Relaxed point defects in SnS4K4 (P-43n)

Each is one defect in a periodic cell, named by the atoms that it adds and removes. Nearby atoms may have rearranged, and its site needn't be the most stable one. Unless it was free, the lattice is the bulk crystal's, which may come from another functional.

S in place of one K atom (K31S33Sn8, charge +2, atomic moments summing to 0.6 μB), relaxed in r2SCAN+rVV10:
72
Lattice="12.9544 0 0 0 12.9544 0 0 0 12.9544" pbc="T T T"
Sn 12.939 0 0.024
Sn 3.203 6.634 0.078
K 8.5 11.215 1.06
K 4.503 1.85 1.212
S 8.493 8.02 1.312
S 1.371 1.384 1.399
S 11.587 11.569 1.413
S 11.024 5.144 1.466
S 1.9 7.853 1.586
S 4.773 5.315 1.675
K 11.779 8.452 1.745
K 5.528 8.566 1.717
K 1.103 4.504 1.871
S 5.043 11.575 1.885
S 7.844 1.487 1.965
K 11.007 1.967 2.009
K 1.913 11.024 2.055
K 7.79 4.66 2.2
Sn 6.51 12.904 3.206
S 4.185 5.528 3.636
K 8.581 8.353 4.449
S 7.931 11.456 4.45
S 5.025 1.29 4.509
S 5.032 7.221 4.527
K 11.167 11.804 4.528
K 1.806 1.173 4.553
K 11.133 5.348 4.67
K 1.841 7.523 4.747
S 11.668 8.412 4.965
S 1.285 4.449 5.061
S 11.416 1.922 5.209
S 1.53 11.024 5.217
S 8.142 5.011 5.313
K 8.234 1.889 5.361
K 4.714 10.969 5.39
Sn 6.463 6.23 6.394
Sn 0.006 9.709 6.508
Sn 12.892 3.198 6.589
S 7.417 8.139 7.45
K 4.678 2.076 7.498
K 8.247 11.128 7.548
S 11.421 10.962 7.833
S 1.489 1.933 7.881
S 5.026 5.174 7.908
S 1.331 8.371 7.981
S 11.633 4.549 8.09
K 10.788 7.597 8.11
K 1.904 5.317 8.34
S 7.949 1.331 8.409
S 4.904 11.684 8.427
K 11.152 1.065 8.521
K 4.434 8.471 8.547
K 1.73 11.837 8.463
K 8.514 4.398 8.56
Sn 6.433 0.039 9.72
K 7.631 8.218 10.806
K 5.314 4.695 10.938
K 2.006 1.869 11.002
K 10.951 10.95 11.001
S 7.75 11.418 10.964
S 5.16 1.533 11.075
K 1.018 8.471 11.143
K 11.935 4.488 11.259
S 10.953 7.719 11.326
S 11.547 1.372 11.617
S 1.339 11.564 11.588
S 2.144 4.995 11.705
S 8.279 4.974 11.696
S 4.58 7.984 11.672
K 4.448 11.243 11.8
K 8.429 1.787 11.858
Sn 9.687 6.455 12.918

S in place of one K atom (K31S33Sn8, charge +4, atomic moments summing to 0.6 μB), relaxed in r2SCAN+rVV10:
72
Lattice="12.9544 0 0 0 12.9544 0 0 0 12.9544" pbc="T T T"
Sn 12.944 12.908 0.025
Sn 3.07 6.623 0.106
K 8.429 11.216 1.046
K 4.5 1.74 1.205
S 8.434 8.047 1.262
S 1.406 1.275 1.419
S 11.517 11.566 1.37
S 10.951 5.168 1.476
S 1.804 7.805 1.647
K 0.976 4.359 1.706
S 4.481 5.033 1.709
K 11.709 8.457 1.748
K 10.897 1.977 1.829
K 5.472 8.474 1.781
S 7.776 1.56 1.958
S 5.084 11.507 2.014
K 1.914 10.975 2.074
K 7.679 4.753 2.218
Sn 6.551 12.918 3.247
S 4.361 4.986 3.826
K 8.584 8.464 4.387
K 1.974 1.134 4.528
S 5.133 1.398 4.519
S 2.548 4.532 4.496
S 4.893 6.934 4.475
S 8.09 11.606 4.477
K 11.302 11.883 4.491
K 11.112 5.412 4.641
K 1.845 7.633 4.753
S 11.795 2.215 4.864
S 11.667 8.432 4.959
K 8.364 1.957 5.312
S 1.566 11.023 5.268
S 8.156 5.095 5.398
K 4.814 10.929 5.438
Sn 6.419 6.278 6.433
Sn 0.006 9.703 6.522
Sn 12.694 2.974 6.84
S 7.147 8.376 7.235
K 4.83 2.167 7.491
K 8.26 11.195 7.538
S 1.624 2.052 7.784
S 11.425 10.966 7.837
S 11.665 4.675 7.996
S 5.099 5.23 8.049
K 10.571 7.723 8.023
S 1.281 8.3 7.967
S 7.885 1.383 8.356
K 1.984 5.324 8.431
S 4.878 11.707 8.465
K 1.714 11.868 8.459
K 8.433 4.418 8.63
K 4.336 8.502 8.655
K 10.881 0.82 8.827
Sn 6.433 0.062 9.724
K 7.552 8.248 10.812
S 7.812 11.464 10.913
K 2.016 1.85 11.045
S 5.158 1.536 11.084
K 5.275 4.695 11.07
K 0.941 8.451 11.11
K 10.96 10.816 11.07
K 11.874 4.555 11.241
S 10.874 7.661 11.242
S 1.313 11.535 11.552
S 11.617 1.467 11.68
S 8.238 4.944 11.722
S 2.067 4.992 11.69
S 4.54 7.936 11.783
K 8.407 1.803 11.875
K 4.447 11.26 11.878
Sn 9.629 6.462 12.903

S in place of one K atom (K31S33Sn8, charge -2, atomic moments summing to 0.6 μB), relaxed in r2SCAN+rVV10:
72
Lattice="12.9544 0 0 0 12.9544 0 0 0 12.9544" pbc="T T T"
S 5.1 2.559 1.236
K 8.252 10.972 1.225
S 11.481 11.409 1.204
S 8.316 7.807 1.311
S 1.671 8.092 1.318
S 4.48 5.649 1.352
S 11.067 5.182 1.503
S 0.941 1.398 1.591
K 1.264 4.585 1.744
K 11.641 8.399 1.796
K 7.427 4.615 1.939
K 1.817 11.15 1.912
S 4.936 11.521 1.897
K 5.337 8.502 1.954
K 10.884 2.111 2.086
S 8.146 0.809 2.483
Sn 5.714 0.736 2.56
K 4.538 4.27 4.174
S 8.217 11.405 4.385
K 11.318 11.844 4.376
K 2.035 7.61 4.526
K 8.523 8.283 4.473
K 1.846 1.136 4.563
K 10.957 5.3 4.744
S 4.979 1.182 4.798
S 1.348 4.56 4.963
S 11.705 8.37 4.983
S 7.815 4.847 5.119
S 5.165 7.722 5.072
S 1.614 10.984 5.14
K 5.023 11.011 5.101
S 11.442 1.936 5.235
K 8.138 1.603 5.424
Sn 0.033 3.249 6.485
Sn 6.508 6.32 6.469
Sn 0.102 9.69 6.459
K 8.442 10.868 7.433
K 4.69 2.005 7.66
S 7.974 7.728 7.743
S 1.537 1.998 7.846
S 1.403 8.354 7.945
S 11.606 10.971 7.856
S 11.662 4.559 7.99
S 5.2 5.111 8.052
K 11.067 7.573 8.223
S 5.145 11.529 8.192
K 2.039 5.313 8.307
K 4.544 8.462 8.284
S 8.324 1.051 8.424
K 1.968 11.901 8.384
K 8.474 4.255 8.503
K 11.432 1.078 8.574
Sn 6.629 12.799 9.566
S 5.286 1.448 10.674
K 7.456 8.075 10.897
K 10.768 10.999 10.97
K 0.94 8.779 11.098
S 7.658 11.26 11.085
K 11.887 4.41 11.188
K 5.286 4.573 11.319
S 10.899 7.746 11.39
S 4.328 8.295 11.404
S 1.949 5.214 11.483
S 1.306 11.948 11.486
S 11.126 1.393 11.702
S 8.396 4.81 11.661
K 4.438 11.408 11.782
K 2.7 2.033 12.088
K 7.986 1.605 12.303
Sn 3.105 6.836 12.834
Sn 12.699 0.106 12.926
Sn 9.673 6.376 12.922

S in place of one Sn atom (K32S33Sn7, charge +2), relaxed in r2SCAN+rVV10:
72
Lattice="12.9544 0 0 0 12.9544 0 0 0 12.9544" pbc="T T T"
Sn 3.247 6.473 0
Sn 9.71 6.476 0
K 4.606 1.801 1.114
K 8.35 11.155 1.117
S 1.152 1.151 1.151
S 11.795 11.788 1.158
S 4.511 4.955 1.336
S 8.449 7.999 1.334
S 11.033 5.137 1.484
S 1.92 7.812 1.481
K 1.115 4.605 1.802
K 11.838 8.351 1.799
S 7.814 1.483 1.919
S 5.136 11.472 1.92
K 7.584 4.717 1.985
K 5.373 8.237 1.983
K 10.898 2.052 2.054
K 2.053 10.896 2.054
Sn 6.476 0 3.244
S 4.956 1.337 4.505
K 4.515 4.516 4.514
K 8.44 8.441 4.513
S 7.997 11.62 4.507
K 1.801 1.114 4.605
K 11.153 11.837 4.6
K 10.97 5.373 4.716
K 1.984 7.581 4.715
S 1.336 4.507 4.957
S 11.619 8.447 4.953
S 11.472 1.92 5.136
S 7.855 5.1 5.101
S 5.1 7.856 5.1
S 1.485 11.031 5.138
K 8.239 1.984 5.373
K 4.716 10.971 5.373
Sn -0.001 3.245 6.476
Sn 6.477 6.478 6.478
Sn 12.953 9.709 6.475
K 4.717 1.984 7.581
K 8.239 10.971 7.58
S 1.482 1.917 7.812
S 11.471 11.034 7.814
S 5.099 5.101 7.856
S 7.854 7.856 7.855
S 11.618 4.505 7.999
S 1.332 8.447 7.998
K 1.982 5.372 8.24
K 10.971 7.58 8.236
K 11.154 1.116 8.349
S 7.999 1.336 8.448
K 8.44 4.514 8.44
K 4.512 8.44 8.44
S 4.956 11.618 8.447
K 1.801 11.834 8.35
Sn 6.478 12.953 9.708
K 2.056 2.052 10.895
K 10.9 10.896 10.9
S 5.139 1.481 11.032
K 5.375 4.713 10.97
K 7.58 8.238 10.971
S 7.816 11.471 11.034
K 11.838 4.601 11.153
K 1.117 8.349 11.154
S 1.922 5.135 11.472
S 11.035 7.812 11.469
S 8.448 4.954 11.62
S 4.504 7.996 11.617
S 11.799 1.152 11.798
K 8.352 1.799 11.837
K 4.604 11.152 11.836
S 1.161 11.796 11.793
S 12.953 12.944 12.952

K in place of one S atom (K33S31Sn8, charge +1), relaxed in r2SCAN+rVV10:
72
Lattice="12.9544 0 0 0 12.9544 0 0 0 12.9544" pbc="T T T"
Sn 0.263 0.385 0.345
K 4.475 1.73 0.911
K 8.458 11.252 1.084
S 4.478 4.873 1.189
S 8.354 8.047 1.253
S 10.893 5.192 1.493
S 1.818 7.632 1.472
S 11.624 11.792 1.472
K 0.94 4.529 1.598
S 7.6 1.521 1.799
K 10.656 2.002 1.843
K 5.311 8.248 1.792
K 11.738 8.573 1.755
K 1.892 10.69 1.846
K 7.54 4.769 1.934
S 4.992 11.462 1.923
Sn 6.344 0.026 3.169
K 1.346 1.132 3.743
K 4.462 4.53 4.325
S 4.837 1.429 4.392
K 8.45 8.442 4.404
S 7.866 11.668 4.477
K 11.067 11.78 4.511
K 10.943 5.378 4.663
K 1.885 7.494 4.665
S 1.336 4.379 4.773
S 5.063 7.653 4.85
S 1.48 10.962 4.949
S 11.454 1.879 5.012
S 11.597 8.44 4.989
S 7.81 4.987 5.131
K 4.913 10.611 5.188
K 8.283 1.908 5.252
Sn 12.943 3.194 6.344
K 3.112 0.037 6.378
Sn 6.451 6.486 6.393
Sn 0.019 9.763 6.429
K 4.986 2.352 7.585
K 8.365 11.058 7.569
S 7.824 7.969 7.663
S 1.435 1.991 7.827
S 11.629 4.574 7.798
S 11.54 11.09 7.816
S 5.037 5.325 7.914
S 1.367 8.483 7.933
K 1.887 5.382 8.195
K 10.973 7.678 8.227
S 7.968 1.366 8.321
S 4.975 11.592 8.327
K 8.492 4.574 8.377
K 11.181 1.199 8.501
K 4.496 8.452 8.464
K 1.569 11.667 8.861
Sn 6.46 0.02 9.616
S 5.091 1.551 10.83
K 1.918 1.988 10.844
K 7.584 8.307 10.873
S 7.802 11.518 10.945
K 5.377 4.744 10.974
K 11.744 4.555 11.057
K 1.08 8.486 11.199
K 11.12 11.217 11.224
S 1.857 5.116 11.368
S 10.979 7.91 11.43
S 8.416 5.039 11.531
S 4.462 7.984 11.608
S 11.684 1.461 11.651
K 8.481 1.82 11.703
K 4.537 11.191 11.791
S 1.43 11.687 11.843
Sn 3.17 6.417 12.877
Sn 9.678 6.545 12.898

K in place of one S atom (K33S31Sn8, charge +3), loosely relaxed in r2SCAN+rVV10:
72
Lattice="12.9544 0 0 0 12.9544 0 0 0 12.9544" pbc="T T T"
K 4.647 1.844 0.956
K 8.43 11.245 1.102
S 4.505 4.946 1.232
S 8.42 8.1 1.214
S 10.946 5.218 1.491
S 1.857 7.727 1.465
K 1 4.688 1.705
K 11.788 8.498 1.745
S 7.731 1.474 1.816
K 5.357 8.259 1.815
S 11.899 11.95 1.781
S 5.017 11.509 1.878
K 10.694 2.145 1.966
K 7.558 4.771 1.971
K 2.035 10.701 1.994
Sn 6.378 0.032 3.159
K 1.338 1.094 3.855
S 4.859 1.479 4.315
K 4.483 4.58 4.373
K 8.443 8.409 4.396
S 7.847 11.632 4.463
K 10.932 5.381 4.688
K 1.909 7.457 4.697
K 10.956 11.796 4.711
S 1.364 4.308 4.813
S 5.073 7.709 4.891
S 11.627 8.469 4.919
S 11.416 1.885 5.058
S 1.504 11.042 5.051
S 7.802 4.999 5.153
K 4.855 10.669 5.196
K 8.224 1.92 5.268
K 3.206 0.146 6.379
Sn 12.931 3.181 6.386
Sn 6.455 6.509 6.417
Sn 0.017 9.741 6.414
K 8.22 11.049 7.521
K 5.015 2.378 7.559
S 7.843 7.973 7.694
S 11.632 4.561 7.837
S 11.493 11.078 7.767
S 1.373 1.916 7.874
S 5.038 5.337 7.93
S 1.321 8.471 7.945
K 10.964 7.615 8.139
K 1.905 5.371 8.21
S 7.978 1.335 8.35
K 11.136 1.184 8.405
K 8.471 4.577 8.387
K 4.477 8.47 8.416
S 4.933 11.613 8.355
K 1.592 11.692 8.704
Sn 6.432 0.033 9.623
K 10.656 10.762 10.676
K 2.013 2.06 10.833
S 5.093 1.563 10.865
K 7.509 8.211 10.869
K 11.79 4.678 11.014
K 5.376 4.768 10.975
S 7.734 11.515 10.991
K 1.138 8.413 11.137
S 1.882 5.106 11.43
S 11.055 7.835 11.408
S 8.438 5.013 11.556
S 4.437 8.022 11.581
S 11.637 1.544 11.683
K 8.345 1.854 11.725
K 4.665 11.143 11.794
S 1.581 11.751 11.827
Sn 12.674 12.742 12.731
Sn 3.2 6.461 12.897
Sn 9.691 6.535 12.897

K in place of one S atom (K33S31Sn8, charge -1), relaxed in r2SCAN+rVV10:
72
Lattice="12.9544 0 0 0 12.9544 0 0 0 12.9544" pbc="T T T"
Sn 0.236 0.249 0.272
K 8.506 11.22 1.022
K 4.465 1.751 1.102
S 4.548 4.907 1.238
S 8.38 8.028 1.175
S 10.944 5.231 1.424
K 10.523 2.05 1.492
S 11.632 11.701 1.483
S 7.56 1.388 1.646
S 1.87 7.652 1.576
K 0.96 4.574 1.758
K 11.751 8.533 1.754
K 7.647 4.677 1.932
K 5.354 8.261 1.901
K 1.856 10.688 1.922
S 4.919 11.459 1.974
Sn 6.406 12.914 3.157
K 0.828 1.164 3.533
S 11.04 2.225 4.37
K 4.468 4.548 4.42
K 8.53 8.383 4.38
S 7.883 11.532 4.419
S 5.054 1.44 4.453
K 11.02 12.067 4.555
K 11.097 5.256 4.694
S 1.417 4.2 4.842
K 1.837 7.366 4.778
S 5.001 7.803 4.987
S 11.646 8.472 4.974
S 1.482 11.097 5.017
S 7.817 5.146 5.069
K 8.186 2.006 5.269
K 4.753 10.822 5.258
K 2.753 0.626 6.172
Sn 12.938 2.665 6.308
Sn 6.46 6.569 6.415
Sn 0.018 9.839 6.434
K 8.366 11.063 7.528
S 11.615 4.358 7.713
S 7.89 7.997 7.684
K 4.905 2.331 7.838
S 11.521 11.159 7.797
S 5.091 5.353 7.928
S 1.32 8.482 7.915
K 1.803 5.22 8.068
K 11.056 7.486 8.107
K 8.538 4.544 8.3
S 4.866 11.726 8.285
S 7.977 1.322 8.36
S 1.868 2.212 8.447
K 4.426 8.509 8.458
K 11.228 1.243 8.586
K 1.604 12 8.83
Sn 6.451 12.917 9.628
K 7.569 8.218 10.828
K 11.842 4.449 10.915
S 7.79 11.374 10.868
K 5.332 4.717 10.982
S 5.273 1.471 11.059
K 1.109 8.432 11.13
K 11.137 11.114 11.126
K 2.158 2.055 11.272
S 10.987 7.87 11.31
S 1.887 5.185 11.436
S 8.422 4.984 11.504
S 11.656 1.329 11.601
K 8.47 1.779 11.612
S 4.499 8.002 11.667
K 4.524 11.189 11.836
S 1.406 11.524 11.821
Sn 9.715 6.522 12.815
Sn 3.199 6.45 12.952

K in place of one S atom (K33S31Sn8, charge -3), relaxed in r2SCAN+rVV10:
72
Lattice="12.9544 0 0 0 12.9544 0 0 0 12.9544" pbc="T T T"
S 4.972 5.303 1.056
S 8.566 8.054 1.154
S 1.249 1.294 1.335
S 11.254 5.229 1.293
K 8.231 11.346 1.277
K 4.452 1.857 1.439
S 11.496 11.502 1.358
S 1.957 7.866 1.478
K 11.833 8.445 1.731
K 8.09 4.666 1.832
K 10.95 1.964 2.018
K 1.507 4.359 2.026
K 5.485 8.384 1.981
K 1.984 11.05 1.966
S 7.747 1.527 2.112
S 5.05 11.609 2.186
Sn 6.372 0.166 3.767
K 5.711 4.559 3.82
S 3.322 3.019 4.162
K 11.329 5.299 4.446
K 2.036 7.952 4.463
S 8.052 11.37 4.458
K 11.118 11.764 4.54
K 1.47 0.857 4.576
K 8.378 8.205 4.618
S 8.495 5.147 4.836
S 11.672 8.365 4.906
S 5.023 7.582 5.024
S 11.596 1.908 5.127
S 1.562 10.882 5.249
K 4.874 10.64 5.31
K 8.57 2.142 5.353
K 2.936 5.356 5.934
Sn 0.132 3.463 6.435
Sn 12.941 9.582 6.52
Sn 6.339 5.99 6.615
K 4.526 2.208 7.101
K 8.203 10.908 7.559
S 7.649 7.798 7.845
S 11.472 10.914 7.838
S 1.423 1.916 7.907
S 1.307 8.123 7.858
K 10.764 7.348 8.024
S 11.469 4.299 8.173
K 11.241 1.15 8.323
S 4.875 11.731 8.255
S 7.889 1.343 8.393
K 4.489 8.405 8.373
K 1.74 11.861 8.413
K 8.469 4.473 8.456
S 4.468 5.288 8.467
K 1.491 5.192 8.938
Sn 6.355 0.014 9.645
K 7.433 8.147 10.927
K 2.057 1.881 10.981
K 10.78 10.909 10.978
S 7.649 11.405 10.959
K 5.442 4.47 11.09
K 1.133 8.464 11.093
S 5.136 1.373 11.191
S 11.086 7.784 11.191
K 11.809 4.275 11.252
S 11.387 1.201 11.526
S 4.333 8.23 11.537
S 1.335 11.545 11.544
S 8.536 4.922 11.59
K 8.299 1.668 11.94
S 1.882 4.986 11.886
K 4.512 11.309 12.054
Sn 9.849 6.534 12.781
Sn 3.312 6.582 12.92
Sn 12.847 12.881 12.904

K in place of one S atom (K33S31Sn8, charge +2, atomic moments summing to 0.6 μB), relaxed in r2SCAN+rVV10:
72
Lattice="12.9544 0 0 0 12.9544 0 0 0 12.9544" pbc="T T T"
Sn 0.052 0.177 0.154
K 4.565 1.768 0.906
K 8.386 11.244 1.095
S 4.477 4.883 1.195
S 8.37 8.066 1.252
S 10.899 5.202 1.49
S 1.837 7.667 1.462
S 11.602 11.769 1.522
K 0.948 4.625 1.634
S 7.629 1.517 1.817
K 5.323 8.245 1.794
K 11.755 8.502 1.784
K 10.641 2.07 1.903
K 1.95 10.682 1.918
S 5.003 11.474 1.919
K 7.537 4.791 1.954
Sn 6.347 0.034 3.183
K 1.379 1.144 3.82
K 4.46 4.543 4.33
S 4.822 1.449 4.363
K 8.449 8.435 4.406
S 7.864 11.668 4.484
K 11.042 11.79 4.593
K 10.932 5.387 4.677
K 1.896 7.503 4.679
S 1.335 4.384 4.773
S 5.064 7.647 4.841
S 11.452 1.886 5.007
S 11.6 8.453 4.992
S 1.467 11.003 4.985
S 7.81 4.981 5.135
K 4.931 10.596 5.199
K 8.274 1.914 5.257
Sn 12.945 3.199 6.345
K 3.189 0.023 6.4
Sn 6.448 6.483 6.391
Sn 0.017 9.762 6.443
K 5.001 2.364 7.57
K 8.334 11.045 7.562
S 7.825 7.966 7.658
S 1.433 1.953 7.8
S 11.634 4.559 7.813
S 11.527 11.082 7.838
S 5.035 5.327 7.918
S 1.37 8.491 7.944
K 1.893 5.388 8.184
K 10.965 7.656 8.207
S 7.975 1.364 8.325
K 11.156 1.199 8.42
K 8.487 4.582 8.373
S 4.99 11.558 8.363
K 4.497 8.442 8.458
K 1.574 11.679 8.828
Sn 6.469 0.019 9.613
S 5.098 1.549 10.828
K 1.971 2.042 10.805
K 7.57 8.289 10.853
K 11.751 4.628 11.039
K 5.382 4.755 10.97
S 7.81 11.526 10.962
K 10.963 11.067 11.059
K 1.09 8.433 11.172
S 1.854 5.126 11.379
S 10.995 7.9 11.427
S 8.423 5.045 11.527
S 11.667 1.5 11.632
S 4.465 7.991 11.599
K 8.407 1.853 11.721
K 4.617 11.163 11.797
S 1.504 11.697 11.861
Sn 3.185 6.428 12.876
Sn 9.671 6.552 12.898

K in place of one S atom (K33S31Sn8, charge -2, atomic moments summing to 0.7 μB), relaxed in r2SCAN+rVV10:
72
Lattice="12.9544 0 0 0 12.9544 0 0 0 12.9544" pbc="T T T"
S 5.018 5.278 1.007
S 1.25 1.282 1.317
S 8.545 8.015 1.3
K 8.223 11.38 1.305
K 4.409 1.877 1.377
S 11.177 5.194 1.447
S 1.987 7.854 1.395
S 11.47 11.53 1.402
K 11.867 8.465 1.712
K 8.01 4.681 1.92
K 5.453 8.416 1.869
K 10.928 1.938 2.019
K 1.383 4.36 1.969
K 1.987 11.057 1.956
S 5.058 11.604 2.144
S 7.691 1.599 2.165
Sn 6.287 0.191 3.738
K 5.573 4.551 3.827
S 3.199 3.02 4.093
K 1.975 7.923 4.379
K 1.366 0.839 4.518
S 8.044 11.476 4.499
K 11.086 5.287 4.643
K 8.469 8.35 4.57
K 11.141 11.771 4.576
S 4.998 7.616 4.883
S 11.687 8.34 4.912
S 11.536 1.975 5.145
S 8.203 5.038 5.211
S 1.589 10.861 5.248
K 4.875 10.658 5.3
K 8.521 1.929 5.409
K 2.939 5.353 5.869
Sn 0.132 3.509 6.415
Sn 0.032 9.546 6.519
Sn 6.478 6.354 6.557
K 4.507 1.928 6.868
K 8.277 11.055 7.594
S 1.361 8.047 7.825
S 1.454 1.96 7.867
S 7.791 8.007 7.909
S 11.548 10.889 7.857
S 4.949 4.966 8.068
S 11.505 4.36 8.189
K 10.868 7.406 8.204
K 4.512 8.45 8.342
S 4.888 11.726 8.261
K 11.277 1.185 8.352
K 1.741 11.892 8.41
S 7.931 1.317 8.451
K 8.43 4.433 8.486
K 1.74 5.101 8.841
Sn 6.348 0.019 9.678
K 2.011 1.816 10.977
K 5.438 4.495 10.995
K 7.499 8.2 11.007
K 10.767 10.941 10.984
S 7.623 11.413 11.016
K 1.135 8.434 11.07
S 5.105 1.389 11.187
K 11.815 4.314 11.288
S 11.085 7.812 11.365
S 4.361 8.111 11.415
S 11.386 1.221 11.537
S 1.289 11.509 11.544
S 8.526 4.94 11.645
S 1.944 4.937 11.795
K 8.287 1.676 11.974
K 4.474 11.258 12.005
Sn 3.338 6.531 12.885
Sn 9.824 6.512 12.895
Sn 12.826 12.871 12.912

K in place of one Sn atom (K33S32Sn7, charge -3), relaxed in r2SCAN+rVV10:
72
Lattice="12.9544 0 0 0 12.9544 0 0 0 12.9544" pbc="T T T"
Sn 12.921 0.001 -0.001
K 3.228 6.48 0.002
Sn 9.715 6.478 -0.001
K 4.516 1.723 1.123
K 8.392 11.127 1.075
S 8.396 7.96 1.336
S 1.324 1.392 1.372
S 11.5 11.619 1.376
S 11.033 5.141 1.481
S 4.707 4.626 1.6
K 1.332 4.685 1.575
K 5.14 8.05 1.788
K 11.812 8.474 1.839
S 1.768 8.085 1.858
S 7.906 1.409 1.991
K 11.038 2.027 1.961
K 7.617 4.64 1.995
K 1.959 11.009 2.039
S 5.195 11.416 1.974
Sn 6.514 12.913 3.273
K 8.389 8.439 4.449
K 1.817 1.175 4.464
K 4.517 4.441 4.526
K 11.17 11.817 4.494
S 5.026 1.234 4.636
K 11.037 5.402 4.648
S 8.008 11.579 4.581
K 1.961 7.602 4.757
S 1.281 4.502 4.936
S 11.422 1.895 5.099
S 7.93 5.101 5.14
S 5.151 7.85 5.083
S 11.523 8.47 5.07
S 1.449 11.116 5.247
K 8.26 1.984 5.34
K 4.659 10.942 5.301
Sn 12.916 3.204 6.433
Sn 6.508 6.477 6.476
Sn 12.916 9.752 6.521
K 8.26 10.971 7.614
S 1.449 1.841 7.708
K 4.658 2.014 7.652
S 7.929 7.855 7.812
S 11.522 4.485 7.884
S 5.151 5.106 7.868
S 11.422 11.059 7.855
S 1.281 8.452 8.017
K 1.96 5.352 8.197
K 11.037 7.553 8.305
S 5.026 11.723 8.315
S 8.008 1.377 8.373
K 4.517 8.515 8.425
K 11.17 1.138 8.461
K 8.387 4.517 8.505
K 1.817 11.781 8.489
Sn 6.512 0.043 9.679
K 1.959 1.949 10.915
S 5.193 1.541 10.977
K 7.617 8.315 10.957
K 11.038 10.929 10.993
S 7.905 11.546 10.962
K 11.81 4.481 11.114
S 1.766 4.874 11.098
K 5.136 4.911 11.167
K 1.333 8.27 11.374
S 4.706 8.33 11.351
S 11.033 7.815 11.472
S 11.498 1.337 11.578
S 8.395 4.997 11.617
S 1.324 11.564 11.58
K 4.515 11.231 11.83
K 8.39 1.83 11.877

K in place of one Sn atom (K33S32Sn7, charge -2, atomic moments summing to 0.6 μB), relaxed in r2SCAN+rVV10:
72
Lattice="12.9544 0 0 0 12.9544 0 0 0 12.9544" pbc="T T T"
K 3.225 6.476 0.007
Sn 9.715 6.478 -0.001
K 4.509 1.694 1.125
K 8.41 11.141 1.085
S 8.392 7.963 1.327
S 1.336 1.398 1.365
S 11.524 11.609 1.38
S 11.039 5.148 1.481
K 1.283 4.641 1.613
S 4.667 4.637 1.609
K 5.192 8.094 1.822
K 11.811 8.474 1.834
S 1.808 8.074 1.864
S 7.878 1.429 1.978
K 11.025 2.017 1.963
K 7.621 4.648 2
S 5.19 11.414 1.961
K 1.968 11.043 2.054
Sn 6.51 12.912 3.267
K 1.806 1.164 4.474
K 8.403 8.441 4.459
K 11.171 11.821 4.501
S 5.014 1.239 4.615
K 4.509 4.424 4.573
S 8.005 11.579 4.569
K 11.02 5.394 4.661
K 1.967 7.597 4.806
S 1.283 4.509 4.929
S 11.424 1.906 5.099
S 7.907 5.096 5.133
S 5.142 7.842 5.075
S 11.549 8.46 5.051
S 1.461 11.094 5.24
K 8.258 1.977 5.344
K 4.669 10.95 5.31
Sn 12.918 3.208 6.432
Sn 6.501 6.477 6.477
Sn 12.919 9.748 6.522
K 4.669 2.007 7.641
K 8.258 10.978 7.609
S 1.461 1.862 7.715
S 7.909 7.859 7.819
S 11.547 4.495 7.901
S 5.142 5.114 7.881
S 11.423 11.049 7.854
S 1.283 8.446 8.024
K 1.965 5.358 8.147
K 11.021 7.561 8.292
S 5.013 11.717 8.335
S 8.005 1.376 8.384
K 4.508 8.534 8.377
K 11.171 1.134 8.453
K 8.401 4.514 8.495
K 1.806 11.793 8.479
Sn 6.509 0.042 9.684
K 1.968 1.92 10.9
S 5.187 1.539 10.99
K 7.618 8.304 10.951
K 11.025 10.94 10.991
S 7.875 11.524 10.974
K 11.813 4.487 11.117
S 1.811 4.89 11.09
K 5.19 4.857 11.14
K 1.281 8.315 11.343
S 4.659 8.312 11.341
S 11.037 7.81 11.471
S 11.524 1.351 11.573
S 8.393 4.993 11.626
S 1.336 11.562 11.586
K 4.507 11.258 11.826
K 8.407 1.815 11.867
Sn 12.928 0.002 12.953

Sn in place of one S atom (K32S31Sn9, charge -2), relaxed in r2SCAN+rVV10:
72
Lattice="12.9544 0 0 0 12.9544 0 0 0 12.9544" pbc="T T T"
Sn 12.904 12.915 0.045
K 8.458 11.207 1.117
K 4.439 1.84 1.24
S 4.679 5.056 1.178
S 8.415 8.017 1.287
S 1.33 1.328 1.431
K 1.109 4.489 1.409
S 2.04 7.911 1.371
S 11.578 11.467 1.412
S 11.025 5.199 1.52
K 11.913 8.341 1.832
K 7.702 4.685 1.934
K 5.389 8.288 1.938
S 5.152 11.467 1.908
S 7.859 1.506 1.96
K 1.984 11.027 1.989
K 11.141 2.05 2.267
Sn 6.493 0.003 3.243
K 4.767 4.538 4.332
S 4.956 1.34 4.506
K 8.477 8.447 4.459
S 7.97 11.563 4.525
K 11.142 11.764 4.544
K 1.715 1.029 4.58
K 2.082 7.76 4.613
Sn 1.513 4.521 4.658
K 11.007 5.35 4.77
S 11.58 8.439 4.993
S 7.883 5.135 5.082
S 5.212 7.948 5.097
S 1.506 10.956 5.17
S 11.251 1.712 5.407
K 8.197 1.969 5.402
K 4.709 11.049 5.355
Sn 12.944 3.207 6.444
Sn 6.534 6.522 6.487
Sn 12.939 9.675 6.51
K 4.43 2.057 7.53
K 8.27 11.042 7.602
S 7.938 7.9 7.837
S 5.189 5.164 7.9
S 11.449 10.963 7.863
S 1.315 1.815 8.037
S 1.338 8.4 8.007
S 11.493 4.402 8.081
K 1.957 5.305 8.164
K 11.048 7.46 8.233
S 7.894 1.358 8.44
K 4.482 8.46 8.392
S 4.921 11.637 8.414
K 11.155 1.129 8.509
K 8.445 4.482 8.46
K 1.724 11.798 8.471
Sn 6.398 0.032 9.717
K 1.922 1.944 11.031
K 5.391 4.659 10.959
K 7.638 8.266 10.952
K 10.952 10.973 10.987
S 7.756 11.474 11.005
S 5.086 1.485 11.089
K 11.82 4.478 11.139
K 1.097 8.453 11.154
S 1.996 5.201 11.363
S 11.013 7.822 11.411
S 4.599 8.034 11.509
S 8.418 4.967 11.611
S 1.332 11.552 11.582
S 11.494 1.359 11.679
K 4.467 11.189 11.829
K 8.407 1.767 11.86
Sn 3.319 6.539 12.851
Sn 9.728 6.489 12.931
